Relaxed structures from a DFT study of these cases:
- the reaction O-H* + Ru(tmm)(CO)3 → O-Ru(CO)3(tmm·H)* (Ru(tmm)(CO)3 = tricarbonyl(trimethylenemethane)ruthenium) at a full inhibitor layer of (dimethylamino)trimethylsilane (bound by SiMe3(NMe2) + H* → SiC3H9* + C2H7N; 2.0 per nm²), less one molecule per cell, on β-Si3N4(0001) with 6.0 OH and 6.0 NH per nm²
- tricarbonyl(trimethylenemethane)ruthenium adsorbed on a full inhibitor layer of (dimethylamino)trimethylsilane (bound by SiMe3(NMe2) + H* → SiC3H9* + C2H7N; 2.0 per nm²), less one molecule per cell, on β-Si3N4(0001) with 6.0 OH and 6.0 NH per nm²
- the reaction Ru(tmm)(CO)3 → Ru(tmm)(CO)2* + CO (Ru(tmm)(CO)3 = tricarbonyl(trimethylenemethane)ruthenium) at a full inhibitor layer of (dimethylamino)trimethylsilane (bound by SiMe3(NMe2) + H* → SiC3H9* + C2H7N; 2.0 per nm²), less one molecule per cell, on β-Si3N4(0001) with 6.0 OH and 6.0 NH per nm²
- the reaction O-H* + Ru(tmm)(CO)3 → O-Ru(CO)3(tmm·H)* (Ru(tmm)(CO)3 = tricarbonyl(trimethylenemethane)ruthenium) at a full inhibitor layer of (dimethylamino)trimethylsilane (bound by SiMe3(NMe2) + H* → SiC3H9* + C2H7N; 2.0 per nm²) on β-Si3N4(0001) with 6.0 OH and 6.0 NH per nm²
- the reaction Ru(tmm)(CO)3 → Ru(tmm)(CO)2* + CO (Ru(tmm)(CO)3 = tricarbonyl(trimethylenemethane)ruthenium) at a full inhibitor layer of (dimethylamino)trimethylsilane (bound by SiMe3(NMe2) + H* → SiC3H9* + C2H7N; 2.0 per nm²) on β-Si3N4(0001) with 6.0 OH and 6.0 NH per nm²
- tricarbonyl(trimethylenemethane)ruthenium adsorbed on a full inhibitor layer of (dimethylamino)trimethylsilane (bound by SiMe3(NMe2) + H* → SiC3H9* + C2H7N; 2.0 per nm²) on β-Si3N4(0001) with 6.0 OH and 6.0 NH per nm²

They can include metastable forms and reference structures, such as a clean host or a free molecule. Learned potentials proposed many of the starting structures, and made any amorphous part.

A slab (C13H58N60O12RuSi47), relaxed in r2SCAN+rVV10 with the first 60 atoms held:
191
Lattice="13.1581 0 0 -6.5791 11.3953 0 0 0 27.5" pbc="T T F"
H 10.907 0.976 6
H 6.859 1.361 6
H 1.971 1.461 6
H 4.328 4.775 6
H 0.28 5.159 6
H 8.55 5.26 6
H -2.251 8.573 6
H 6.859 8.958 6
H 1.971 9.058 6
H 4.546 1.866 6.36
H -0.657 2.727 6.36
H 9.269 3.005 6.359
H -2.033 5.664 6.36
H 5.922 6.525 6.36
H 2.689 6.803 6.359
H 4.546 9.463 6.36
H -0.657 10.323 6.36
H -3.89 10.602 6.359
N 8.772 0 7.197
Si 10.487 0.212 7.197
Si 7.731 1.379 7.197
Si 1.52 2.207 7.197
N -0.203 2.392 7.197
N 4.609 2.426 7.197
N 8.752 2.779 7.197
N 2.193 3.798 7.197
Si 3.908 4.011 7.197
Si 1.152 5.177 7.197
Si 8.099 6.006 7.197
N -1.97 6.225 7.197
N 6.376 6.191 7.197
N 2.173 6.577 7.197
N -4.386 7.597 7.197
Si -2.672 7.809 7.197
Si 7.731 8.975 7.197
Si 1.52 9.804 7.197
N -0.203 9.989 7.197
N 4.609 10.023 7.197
N -4.406 10.375 7.197
N 4.386 0 8.649
N 10.985 1.02 8.649
N 1.97 1.372 8.649
N 6.783 1.406 8.649
Si 5.059 1.591 8.649
Si -1.152 2.42 8.649
Si 9.251 3.586 8.649
N -2.193 3.799 8.649
N 4.406 4.818 8.649
N 0.203 5.205 8.649
N 8.549 5.171 8.649
Si -1.52 5.389 8.649
Si 5.427 6.218 8.649
Si 2.672 7.384 8.649
N 4.386 7.597 8.649
N -2.173 8.617 8.649
N 1.97 8.969 8.649
N 6.782 9.003 8.649
Si 5.059 9.188 8.649
Si -1.152 10.017 8.649
Si -3.908 11.183 8.649
N 8.771 0.001 10.118
Si 10.491 0.199 10.103
Si 7.74 1.391 10.097
Si 1.507 2.21 10.095
N -0.22 2.393 10.1
N 4.616 2.411 10.1
N 8.764 2.791 10.096
N 2.191 3.8 10.123
Si 3.912 3.998 10.101
Si 1.159 5.19 10.098
Si 8.088 6.008 10.096
N -1.963 6.208 10.104
N 6.36 6.19 10.099
N 2.186 6.588 10.095
N 8.769 7.598 10.117
Si -2.669 7.795 10.101
Si 7.737 8.987 10.099
Si 1.508 9.807 10.095
N -0.218 9.987 10.096
N 4.618 10.008 10.104
N -4.397 10.387 10.094
N 1.974 1.384 11.537
N 6.798 1.423 11.545
N 8.554 5.185 11.54
N 1.972 8.98 11.537
N 10.98 0.999 11.559
Si 5.08 1.574 11.556
Si -1.161 2.398 11.567
Si 9.244 3.602 11.558
N 4.406 4.796 11.559
N 0.22 5.229 11.552
Si -1.503 5.38 11.568
Si 5.422 6.202 11.566
Si 2.673 7.404 11.551
N -2.176 8.592 11.556
N 6.799 9.026 11.553
Si 5.079 9.183 11.572
Si -1.16 9.994 11.559
Si -3.91 11.199 11.55
N -2.193 11.386 11.65
N 10.964 3.793 11.667
N 4.389 7.595 11.656
N -0.135 2.396 12.924
N 6.434 6.192 12.928
N -0.142 9.998 12.916
Si 10.478 0.228 13.028
Si 7.72 1.339 13.015
Si 1.542 2.21 13.003
N 4.569 2.426 12.968
N 8.741 2.726 12.955
Si 3.906 4.005 13.01
Si 1.154 5.147 13.012
Si 8.113 6.013 13.006
N -1.998 6.24 12.992
N 2.191 6.524 12.956
Si -2.676 7.823 13.022
Si 7.731 8.943 13.018
Si 1.535 9.811 13.001
N 4.577 10.042 12.99
N -4.396 10.324 12.954
N -4.376 7.589 13.149
N 2.204 3.792 13.166
N 2.199 11.387 13.154
H 4.088 1.797 13.61
H 9.504 2.667 13.626
H -2.501 5.615 13.623
H 2.981 6.443 13.593
H 4.105 9.412 13.64
H -3.619 10.247 13.606
H -0.595 2.678 13.78
H 5.969 6.462 13.787
H -0.597 10.297 13.768
H 1.865 0.42 14.199
H 6.021 1.977 14.213
H 8.386 4.239 14.248
H -0.574 5.773 14.162
H 1.871 8.01 14.168
H 6.016 9.547 14.214
O 10.95 1.121 14.299
O 6.754 1.348 14.332
O 2.064 1.368 14.311
O 4.425 4.867 14.307
O 0.193 5.192 14.335
O 8.627 5.178 14.32
O -2.202 8.708 14.299
O 2.023 8.963 14.311
O 6.788 8.972 14.346
H 3.962 4.693 15.139
O 4.345 7.645 15.365
H 1.984 4.36 15.829
Si 10.924 1.167 15.963
Si -2.232 8.69 15.963
H 8.51 1.762 16.108
H -0.617 3.047 16.122
H -3.307 6.465 16.146
H -4.627 9.345 16.126
H 0.226 1.496 16.15
H 9.532 3.21 16.152
H 0.237 8.924 16.168
H 3.379 10.295 16.203
H -0.548 10.499 16.199
H -3.569 10.765 16.184
H -1.547 6.316 16.261
C 4.012 7.001 16.251
H 5.143 10.245 16.359
C -0.668 2.019 16.498
C 9.449 2.172 16.489
C -2.404 6.931 16.55
C -0.639 9.461 16.537
C -3.678 9.727 16.513
H 0.913 6.392 16.618
C 4.248 10.82 16.611
C 2.39 4.208 16.823
H 2.848 3.241 17.003
H -0.62 2.077 17.589
H 9.379 2.201 17.58
C 1.262 6.182 17.621
H -2.472 6.895 17.64
H -0.593 9.474 17.63
H -3.744 9.744 17.604
H 4.157 10.819 17.701
Ru 3.491 5.956 17.761
C 1.724 4.86 17.909
C 5.188 5.09 17.975
O 6.186 4.546 18.1
H 0.832 6.775 18.419
C 3.787 7.381 18.998
C 2.324 4.677 19.192
H 2.794 3.728 19.417
O 3.925 8.232 19.748
H 1.932 5.23 20.036

A slab (C13H58N60O12RuSi47), relaxed in r2SCAN+rVV10 with the first 60 atoms held:
191
Lattice="13.1581 0 0 -6.5791 11.3953 0 0 0 27.5" pbc="T T F"
H 10.907 0.976 6
H 6.859 1.361 6
H 1.971 1.461 6
H 4.328 4.775 6
H 0.28 5.159 6
H 8.55 5.26 6
H -2.251 8.573 6
H 6.859 8.958 6
H 1.971 9.058 6
H 4.546 1.866 6.36
H -0.657 2.727 6.36
H 9.269 3.005 6.359
H -2.033 5.664 6.36
H 5.922 6.525 6.36
H 2.689 6.803 6.359
H 4.546 9.463 6.36
H -0.657 10.323 6.36
H -3.89 10.602 6.359
N 8.772 0 7.197
Si 10.487 0.212 7.197
Si 7.731 1.379 7.197
Si 1.52 2.207 7.197
N -0.203 2.392 7.197
N 4.609 2.426 7.197
N 8.752 2.779 7.197
N 2.193 3.798 7.197
Si 3.908 4.011 7.197
Si 1.152 5.177 7.197
Si 8.099 6.006 7.197
N -1.97 6.225 7.197
N 6.376 6.191 7.197
N 2.173 6.577 7.197
N -4.386 7.597 7.197
Si -2.672 7.809 7.197
Si 7.731 8.975 7.197
Si 1.52 9.804 7.197
N -0.203 9.989 7.197
N 4.609 10.023 7.197
N -4.406 10.375 7.197
N 4.386 0 8.649
N 10.985 1.02 8.649
N 1.97 1.372 8.649
N 6.783 1.406 8.649
Si 5.059 1.591 8.649
Si -1.152 2.42 8.649
Si 9.251 3.586 8.649
N -2.193 3.799 8.649
N 4.406 4.818 8.649
N 0.203 5.205 8.649
N 8.549 5.171 8.649
Si -1.52 5.389 8.649
Si 5.427 6.218 8.649
Si 2.672 7.384 8.649
N 4.386 7.597 8.649
N -2.173 8.617 8.649
N 1.97 8.969 8.649
N 6.782 9.003 8.649
Si 5.059 9.188 8.649
Si -1.152 10.017 8.649
Si -3.908 11.183 8.649
N 8.769 0.002 10.119
Si 10.49 0.2 10.101
Si 7.739 1.391 10.098
Si 1.507 2.209 10.094
N -0.219 2.391 10.098
N 4.615 2.411 10.102
N 8.764 2.791 10.096
N 2.191 3.799 10.122
Si 3.91 3.998 10.099
Si 1.158 5.19 10.099
Si 8.088 6.008 10.096
N -1.961 6.21 10.104
N 6.361 6.191 10.099
N 2.184 6.588 10.096
N -4.388 7.599 10.118
Si -2.668 7.796 10.101
Si 7.737 8.987 10.099
Si 1.509 9.806 10.096
N -0.219 9.988 10.099
N 4.616 10.008 10.103
N -4.395 10.386 10.095
N 1.975 1.38 11.535
N 6.796 1.428 11.548
N 8.559 5.185 11.537
N 1.976 8.981 11.538
N 6.796 9.023 11.55
N 10.979 1.002 11.554
Si 5.078 1.58 11.563
Si -1.16 2.401 11.563
Si 9.248 3.604 11.556
N 4.401 4.801 11.552
N 0.219 5.221 11.551
Si -1.501 5.383 11.57
Si 5.423 6.203 11.566
Si 2.667 7.398 11.559
N -2.178 8.598 11.556
Si 5.076 9.181 11.568
Si -1.156 9.994 11.565
Si -3.909 11.194 11.553
N -2.192 3.795 11.667
N 4.385 7.593 11.665
N -2.191 11.389 11.664
N -0.138 2.39 12.922
N 6.443 6.185 12.924
N -0.135 9.986 12.924
Si 10.479 0.233 13.021
Si 7.723 1.343 13.015
Si 1.538 2.205 12.998
N 4.573 2.441 12.983
N 8.75 2.726 12.955
Si 3.897 4.024 13.006
Si 1.144 5.136 13.019
Si 8.121 6.009 13.005
N -1.998 6.248 12.988
N 2.168 6.52 12.957
Si -2.678 7.827 13.023
Si 7.722 8.936 13.018
Si 1.545 9.809 13.002
N 4.577 10.047 12.985
N -4.405 10.32 12.956
N 2.202 3.783 13.164
N -4.378 7.589 13.153
N 2.2 11.39 13.153
H 4.064 1.811 13.604
H 9.521 2.656 13.615
H -2.487 5.621 13.628
H 2.935 6.456 13.625
H 4.091 9.421 13.627
H -3.626 10.235 13.606
H -0.585 2.723 13.766
H 5.973 6.405 13.793
H -0.588 10.294 13.774
H 5.991 1.965 14.146
H 1.861 0.404 14.175
H 8.418 4.225 14.216
H -0.564 5.75 14.207
H 6.005 9.567 14.181
O 10.949 1.123 14.296
O 2.055 1.352 14.302
O 6.744 1.369 14.324
O 4.393 4.948 14.271
O 0.175 5.129 14.334
O 8.642 5.167 14.311
H 1.853 8.039 14.262
O -2.21 8.722 14.295
O 2.072 8.984 14.316
O 6.757 8.966 14.333
H 4.134 4.631 15.15
Si 10.933 1.11 15.958
H 3.067 2.79 16.026
Si -2.22 8.729 15.959
H 8.505 1.612 16.142
H -3.113 6.426 16.15
H -4.652 9.23 16.148
H 3.458 10.203 16.138
H -0.649 10.645 16.133
H 0.223 1.478 16.165
H 4.895 2.637 16.22
H -0.642 3.018 16.168
H 9.467 3.099 16.213
H 0.229 9.114 16.15
H -3.686 10.716 16.186
H -1.342 6.433 16.299
H 5.225 10.204 16.293
O 2.041 6.615 16.356
C -0.678 1.982 16.52
C 9.429 2.05 16.527
C -0.676 9.614 16.502
C -3.725 9.673 16.519
C -2.258 6.968 16.565
C 4.311 10.744 16.556
C 3.942 2.922 16.654
O 6.582 6.041 16.698
C 2.783 5.937 16.903
C 5.619 5.599 17.124
H -0.643 2.007 17.613
H 9.373 2.046 17.62
H -3.776 9.691 17.611
H -0.63 9.661 17.593
H 4.22 10.716 17.645
H -2.346 6.939 17.654
Ru 4.018 4.833 17.863
H 1.668 3.219 17.996
C 3.787 2.773 18.07
H 5.925 2.78 18.424
C 2.565 3.29 18.599
C 4.96 3.045 18.838
C 4.004 5.916 19.435
H 2.425 3.306 19.673
H 4.888 3.056 19.918
O 3.998 6.528 20.401

A slab (C13H58N60O12RuSi47), relaxed in r2SCAN+rVV10 with the first 60 atoms held:
191
Lattice="13.1581 0 0 -6.5791 11.3953 0 0 0 27.5" pbc="T T F"
H 10.907 0.976 6
H 6.859 1.361 6
H 1.971 1.461 6
H 4.328 4.775 6
H 0.28 5.159 6
H 8.55 5.26 6
H -2.251 8.573 6
H 6.859 8.958 6
H 1.971 9.058 6
H 4.546 1.866 6.36
H -0.657 2.727 6.36
H 9.269 3.005 6.359
H -2.033 5.664 6.36
H 5.922 6.525 6.36
H 2.689 6.803 6.359
H 4.546 9.463 6.36
H -0.657 10.323 6.36
H -3.89 10.602 6.359
N 8.772 0 7.197
Si 10.487 0.212 7.197
Si 7.731 1.379 7.197
Si 1.52 2.207 7.197
N -0.203 2.392 7.197
N 4.609 2.426 7.197
N 8.752 2.779 7.197
N 2.193 3.798 7.197
Si 3.908 4.011 7.197
Si 1.152 5.177 7.197
Si 8.099 6.006 7.197
N -1.97 6.225 7.197
N 6.376 6.191 7.197
N 2.173 6.577 7.197
N -4.386 7.597 7.197
Si -2.672 7.809 7.197
Si 7.731 8.975 7.197
Si 1.52 9.804 7.197
N -0.203 9.989 7.197
N 4.609 10.023 7.197
N -4.406 10.375 7.197
N 4.386 0 8.649
N 10.985 1.02 8.649
N 1.97 1.372 8.649
N 6.783 1.406 8.649
Si 5.059 1.591 8.649
Si -1.152 2.42 8.649
Si 9.251 3.586 8.649
N -2.193 3.799 8.649
N 4.406 4.818 8.649
N 0.203 5.205 8.649
N 8.549 5.171 8.649
Si -1.52 5.389 8.649
Si 5.427 6.218 8.649
Si 2.672 7.384 8.649
N 4.386 7.597 8.649
N -2.173 8.617 8.649
N 1.97 8.969 8.649
N 6.782 9.003 8.649
Si 5.059 9.188 8.649
Si -1.152 10.017 8.649
Si -3.908 11.183 8.649
N 8.771 0.001 10.117
Si 10.49 0.199 10.102
Si 7.74 1.39 10.097
Si 1.507 2.209 10.094
N -0.22 2.393 10.099
N 4.616 2.411 10.101
N 8.763 2.791 10.097
N 2.19 3.8 10.121
Si 3.911 3.997 10.097
Si 1.159 5.19 10.098
Si 8.089 6.009 10.096
N -1.963 6.208 10.104
N 6.361 6.192 10.1
N 2.185 6.588 10.096
N -4.388 7.599 10.116
Si -2.668 7.796 10.101
Si 7.737 8.987 10.099
Si 1.508 9.806 10.095
N -0.219 9.986 10.097
N 4.617 10.007 10.104
N -4.395 10.386 10.095
N 1.975 1.383 11.536
N 6.798 1.423 11.546
N 4.401 4.801 11.55
N 8.556 5.186 11.54
N 1.97 8.979 11.539
N 10.98 1 11.556
Si 5.081 1.58 11.562
Si -1.161 2.399 11.565
Si 9.243 3.603 11.559
N 0.218 5.226 11.551
Si -1.503 5.38 11.568
Si 5.421 6.202 11.565
Si 2.67 7.402 11.555
N -2.174 8.594 11.556
N 6.798 9.026 11.553
Si 5.078 9.184 11.572
Si -1.158 9.995 11.563
Si -3.907 11.198 11.551
N 10.963 3.793 11.668
N 4.387 7.595 11.662
N -2.19 11.389 11.66
N -0.136 2.392 12.921
N 6.434 6.18 12.929
N -0.139 9.996 12.923
Si 10.48 0.231 13.025
Si 7.724 1.339 13.013
Si 1.542 2.209 13
N 4.577 2.443 12.972
N 8.736 2.73 12.957
Si 3.898 4.017 13
Si 1.149 5.144 13.013
Si 8.114 6.012 13.006
N -1.998 6.24 12.991
N 2.18 6.525 12.958
Si -2.68 7.821 13.021
Si 7.728 8.941 13.019
Si 1.541 9.811 13.003
N 4.58 10.045 12.991
N -4.398 10.325 12.957
N -4.379 7.589 13.138
N 2.202 11.388 13.148
N 2.2 3.789 13.159
H 4.108 1.813 13.623
H 9.494 2.678 13.634
H -2.499 5.612 13.62
H 2.963 6.446 13.604
H 4.102 9.418 13.64
H -3.61 10.235 13.596
H -0.593 2.682 13.776
H 5.963 6.421 13.793
H -0.582 10.366 13.754
H 1.876 0.41 14.167
H -0.563 5.773 14.182
H 1.872 8.028 14.215
H 6.019 9.556 14.217
O 10.952 1.127 14.294
O 6.763 1.325 14.334
O 2.061 1.359 14.305
H 6.055 1.986 14.261
H 8.372 4.26 14.29
O 4.385 4.919 14.283
O 0.189 5.17 14.336
O 8.635 5.193 14.329
O -2.219 8.703 14.3
O 2.048 8.979 14.319
O 6.784 8.968 14.348
H 3.937 4.705 15.117
Si 10.953 1.166 15.957
O 4.188 7.555 16.01
Si -2.201 8.778 15.959
H -3.037 11.122 16.005
H -1.267 11.088 15.963
H 0.244 1.572 16.123
H 8.522 1.666 16.138
H -0.642 3.096 16.086
H 1.784 4.569 16.075
H 0.238 8.393 16.146
H 9.48 3.152 16.173
H 3.498 10.26 16.196
H 2.723 3.007 16.29
H -3.79 6.916 16.317
H -0.647 6.87 16.314
H -4.637 8.455 16.271
H 5.261 10.272 16.34
C -2.153 10.595 16.377
C -0.663 2.072 16.472
C 9.448 2.111 16.508
O 6.469 3.661 16.605
C -0.658 7.933 16.571
C -3.73 7.962 16.629
C 4.349 10.817 16.598
C 2.427 3.964 16.707
C 4.145 6.647 16.704
C 5.577 4.211 17.062
H -2.125 10.736 17.462
H -0.608 2.141 17.562
H 9.391 2.134 17.6
H -3.736 7.989 17.722
H -0.592 8.009 17.66
H 4.264 10.807 17.688
Ru 4.048 5.089 17.814
H 1.357 6.031 17.994
C 2.262 4.065 18.126
H 3.548 2.366 18.519
C 1.967 5.378 18.607
C 3.2 3.318 18.901
C 4.965 5.851 19.31
H 1.93 5.549 19.675
H 3.199 3.43 19.978
O 5.489 6.295 20.224

A slab (C6H52N60O9Si47), relaxed in r2SCAN+rVV10 with the first 60 atoms held:
174
Lattice="13.1581 0 0 -6.5791 11.3953 0 0 0 25" pbc="T T F"
H 10.907 0.976 6
H 6.859 1.361 6
H 1.971 1.461 6
H 4.328 4.775 6
H 0.28 5.159 6
H 8.55 5.26 6
H -2.251 8.573 6
H 6.859 8.958 6
H 1.971 9.058 6
H 4.546 1.866 6.36
H -0.657 2.727 6.36
H 9.269 3.005 6.359
H -2.033 5.664 6.36
H 5.922 6.525 6.36
H 2.689 6.803 6.359
H 4.546 9.463 6.36
H -0.657 10.323 6.36
H -3.89 10.602 6.359
N 8.772 0 7.197
Si 10.487 0.212 7.197
Si 7.731 1.379 7.197
Si 1.52 2.207 7.197
N -0.203 2.392 7.197
N 4.609 2.426 7.197
N 8.752 2.779 7.197
N 2.193 3.798 7.197
Si 3.908 4.011 7.197
Si 1.152 5.177 7.197
Si 8.099 6.006 7.197
N -1.97 6.225 7.197
N 6.376 6.191 7.197
N 2.173 6.577 7.197
N -4.386 7.597 7.197
Si -2.672 7.809 7.197
Si 7.731 8.975 7.197
Si 1.52 9.804 7.197
N -0.203 9.989 7.197
N 4.609 10.023 7.197
N -4.406 10.375 7.197
N 4.386 0 8.649
N 10.985 1.02 8.649
N 1.97 1.372 8.649
N 6.783 1.406 8.649
Si 5.059 1.591 8.649
Si -1.152 2.42 8.649
Si 9.251 3.586 8.649
N -2.193 3.799 8.649
N 4.406 4.818 8.649
N 0.203 5.205 8.649
N 8.549 5.171 8.649
Si -1.52 5.389 8.649
Si 5.427 6.218 8.649
Si 2.672 7.384 8.649
N 4.386 7.597 8.649
N -2.173 8.617 8.649
N 1.97 8.969 8.649
N 6.782 9.003 8.649
Si 5.059 9.188 8.649
Si -1.152 10.017 8.649
Si -3.908 11.183 8.649
N 8.77 0.002 10.116
Si 10.49 0.2 10.102
Si 7.739 1.391 10.099
Si 1.507 2.208 10.097
N -0.22 2.392 10.1
N 4.617 2.41 10.103
N 8.764 2.791 10.097
N 2.191 3.799 10.122
Si 3.911 3.997 10.1
Si 1.158 5.189 10.099
Si 8.089 6.008 10.096
N -1.961 6.209 10.104
N 6.361 6.189 10.1
N 2.185 6.587 10.095
N -4.388 7.598 10.117
Si -2.668 7.796 10.102
Si 7.738 8.988 10.099
Si 1.508 9.807 10.095
N -0.22 9.988 10.099
N 4.617 10.008 10.103
N -4.395 10.388 10.096
N 1.972 1.383 11.541
N 8.555 5.184 11.539
N 1.975 8.979 11.535
N 6.797 9.021 11.549
N 10.982 0.999 11.557
N 6.798 1.426 11.55
Si 5.08 1.579 11.566
Si -1.159 2.4 11.567
Si 9.247 3.603 11.557
N 4.402 4.8 11.557
N 0.219 5.227 11.553
Si -1.502 5.384 11.571
Si 5.423 6.201 11.566
Si 2.67 7.401 11.552
N -2.18 8.596 11.557
Si 5.078 9.181 11.567
Si -1.158 9.993 11.567
Si -3.911 11.196 11.558
N -2.191 3.795 11.667
N 4.388 7.593 11.661
N -2.192 11.388 11.665
N -0.138 2.399 12.927
N 6.434 6.174 12.93
N -0.135 9.984 12.924
Si 10.48 0.227 13.024
Si 7.726 1.34 13.017
Si 1.54 2.209 13.007
N 4.577 2.443 12.98
N 8.751 2.727 12.959
Si 3.897 4.017 13.008
Si 1.147 5.144 13.019
Si 8.116 6.007 13.007
N -1.999 6.246 12.992
N 2.18 6.524 12.956
Si -2.681 7.826 13.025
Si 7.721 8.935 13.019
Si 1.545 9.808 13.001
N 4.578 10.041 12.986
N -4.41 10.321 12.959
N 2.201 11.386 13.143
N 2.201 3.79 13.165
N 8.777 7.586 13.152
H 4.095 1.814 13.623
H 9.529 2.652 13.612
H -2.487 5.619 13.633
H 2.964 6.445 13.6
H 4.085 9.413 13.622
H -3.636 10.243 13.616
H -0.59 2.74 13.766
H 5.971 6.427 13.794
H -0.588 10.286 13.777
H 1.856 0.423 14.21
H 6.034 1.983 14.22
H 8.419 4.221 14.208
H -0.565 5.766 14.198
H 1.874 8.016 14.187
H 6.005 9.559 14.185
O 10.941 1.112 14.299
O 2.062 1.37 14.315
O 6.769 1.358 14.34
O 4.378 4.917 14.31
O 0.191 5.167 14.342
O 8.631 5.166 14.315
O -2.213 8.722 14.294
O 6.751 8.948 14.329
O 2.073 8.962 14.303
H 3.9 4.693 15.114
H -1.317 3.508 15.946
Si 10.957 1.182 15.963
H 10.075 3.512 16.018
Si -2.223 8.731 15.961
H 0.241 0.843 16.146
H 0.229 9.092 16.14
H -4.651 9.258 16.133
H -0.629 10.631 16.127
H -3.137 6.435 16.152
H -3.671 10.732 16.182
H 8.523 0.818 16.262
H -1.371 6.423 16.307
H 2.816 10.686 16.31
H 5.972 10.697 16.307
C 10.972 2.999 16.375
C -0.669 9.601 16.496
C -3.721 9.69 16.512
C 9.437 0.338 16.622
C 12.513 0.362 16.567
C -2.28 6.973 16.568
H 11.015 3.15 17.457
H -0.616 9.65 17.587
H -3.783 9.706 17.603
H 9.426 0.363 17.715
H 12.583 0.432 17.656
H -2.371 6.945 17.657

A slab (C13H58N60O12RuSi47), relaxed in r2SCAN+rVV10 with the first 60 atoms held:
191
Lattice="13.1581 0 0 -6.5791 11.3953 0 0 0 27.5" pbc="T T F"
H 10.907 0.976 6
H 6.859 1.361 6
H 1.971 1.461 6
H 4.328 4.775 6
H 0.28 5.159 6
H 8.55 5.26 6
H -2.251 8.573 6
H 6.859 8.958 6
H 1.971 9.058 6
H 4.546 1.866 6.36
H -0.657 2.727 6.36
H 9.269 3.005 6.359
H -2.033 5.664 6.36
H 5.922 6.525 6.36
H 2.689 6.803 6.359
H 4.546 9.463 6.36
H -0.657 10.323 6.36
H -3.89 10.602 6.359
N 8.772 0 7.197
Si 10.487 0.212 7.197
Si 7.731 1.379 7.197
Si 1.52 2.207 7.197
N -0.203 2.392 7.197
N 4.609 2.426 7.197
N 8.752 2.779 7.197
N 2.193 3.798 7.197
Si 3.908 4.011 7.197
Si 1.152 5.177 7.197
Si 8.099 6.006 7.197
N -1.97 6.225 7.197
N 6.376 6.191 7.197
N 2.173 6.577 7.197
N -4.386 7.597 7.197
Si -2.672 7.809 7.197
Si 7.731 8.975 7.197
Si 1.52 9.804 7.197
N -0.203 9.989 7.197
N 4.609 10.023 7.197
N -4.406 10.375 7.197
N 4.386 0 8.649
N 10.985 1.02 8.649
N 1.97 1.372 8.649
N 6.783 1.406 8.649
Si 5.059 1.591 8.649
Si -1.152 2.42 8.649
Si 9.251 3.586 8.649
N -2.193 3.799 8.649
N 4.406 4.818 8.649
N 0.203 5.205 8.649
N 8.549 5.171 8.649
Si -1.52 5.389 8.649
Si 5.427 6.218 8.649
Si 2.672 7.384 8.649
N 4.386 7.597 8.649
N -2.173 8.617 8.649
N 1.97 8.969 8.649
N 6.782 9.003 8.649
Si 5.059 9.188 8.649
Si -1.152 10.017 8.649
Si -3.908 11.183 8.649
N 8.771 0.002 10.119
Si 10.492 0.199 10.101
Si 7.739 1.392 10.095
Si 1.51 2.212 10.095
N -0.217 2.393 10.096
N 4.614 2.411 10.102
N 8.767 2.789 10.096
N 2.193 3.802 10.125
Si 3.915 4.003 10.124
Si 1.159 5.189 10.099
Si 8.087 6.007 10.092
N -1.956 6.21 10.104
N 6.36 6.189 10.105
N 2.185 6.586 10.091
N 8.77 7.597 10.113
Si -2.668 7.794 10.099
Si 7.737 8.985 10.098
Si 1.508 9.807 10.091
N -0.219 9.989 10.096
N 4.618 10.008 10.103
N -4.4 10.387 10.095
N 1.968 1.384 11.539
N 6.796 1.435 11.544
Si 9.254 3.606 11.55
N 8.572 5.189 11.529
Si 2.675 7.399 11.543
N 1.972 8.978 11.53
N 10.989 0.999 11.557
Si 5.073 1.576 11.558
Si -1.156 2.405 11.561
N 4.409 4.781 11.6
N 0.227 5.229 11.558
Si -1.493 5.385 11.569
Si 5.422 6.185 11.577
N 4.389 7.586 11.648
N -2.18 8.595 11.553
N 6.796 9.014 11.55
Si 5.078 9.17 11.561
Si -1.164 9.996 11.558
Si -3.917 11.197 11.553
N -2.188 3.797 11.662
N -2.198 11.385 11.651
N -0.136 2.427 12.918
N 6.433 6.159 12.944
N 2.201 6.521 12.95
N -0.143 9.999 12.913
Si 10.485 0.219 13.017
Si 7.726 1.343 13.006
Si 1.542 2.225 13.001
N 4.568 2.397 12.997
N 8.761 2.731 12.962
Si 1.172 5.137 13.019
Si 8.115 6.014 12.992
N -1.994 6.247 12.988
Si -2.682 7.823 13.016
Si 7.716 8.936 13.022
Si 1.535 9.819 12.984
N 4.575 10.031 12.98
N -4.41 10.321 12.957
Si 3.949 4.014 13.116
N 8.774 7.59 13.14
N 2.204 11.393 13.139
N 2.226 3.79 13.179
H 4.017 1.754 13.567
H 9.559 2.615 13.585
H -2.492 5.621 13.622
H 3.009 6.402 13.559
H 4.07 9.405 13.608
H -3.633 10.239 13.609
H -0.579 2.793 13.75
H 5.905 5.943 13.791
H -0.591 10.311 13.765
H 1.825 0.401 14.147
H 5.935 1.889 14.063
H 8.54 4.213 14.114
H 1.883 8.013 14.108
H -0.555 5.769 14.176
H 6.004 9.572 14.178
O 10.959 1.087 14.3
O 2.014 1.347 14.3
O 6.729 1.357 14.299
O 0.209 5.185 14.341
O 8.66 5.168 14.283
O -2.219 8.707 14.299
O 2.039 8.963 14.283
O 6.755 8.971 14.34
O 4.47 4.809 14.42
H 4.293 7.345 15.083
H 2.649 6.76 15.504
H 10.469 3.581 15.898
C 3.589 7.142 15.891
Si 11.008 1.148 15.958
H -0.949 3.316 16.034
C 6.816 3.665 16.043
Si -2.211 8.644 15.96
H 0.244 0.562 16.124
H -2.934 6.277 16.092
H 0.205 9.152 16.14
H -0.74 10.639 16.146
H 8.545 0.882 16.169
C 4.279 2.38 16.182
O 7.898 3.35 16.215
H -1.172 6.393 16.24
H -4.664 8.858 16.23
H -3.904 10.448 16.233
O 4.003 1.279 16.281
H 5.833 10.509 16.325
C 11.232 2.953 16.367
Ru 4.986 4.157 16.385
H 3.374 8.094 16.387
H 2.796 10.751 16.428
C -2.117 6.868 16.515
H 6.139 6.894 16.548
C -0.717 9.608 16.509
C 12.478 0.178 16.563
C 9.426 0.431 16.63
C -3.79 9.416 16.574
C 4.142 6.224 16.919
H 2.281 5.181 17.079
C 5.532 6.234 17.16
H 11.171 3.128 17.444
C 3.29 5.241 17.471
H 12.565 0.264 17.65
H -2.203 6.809 17.604
H -0.66 9.649 17.6
H 9.354 0.577 17.712
H -3.809 9.435 17.668
C 5.4 3.621 18.111
H 5.935 6.02 18.143
H 3.405 4.909 18.495
O 5.672 3.254 19.16
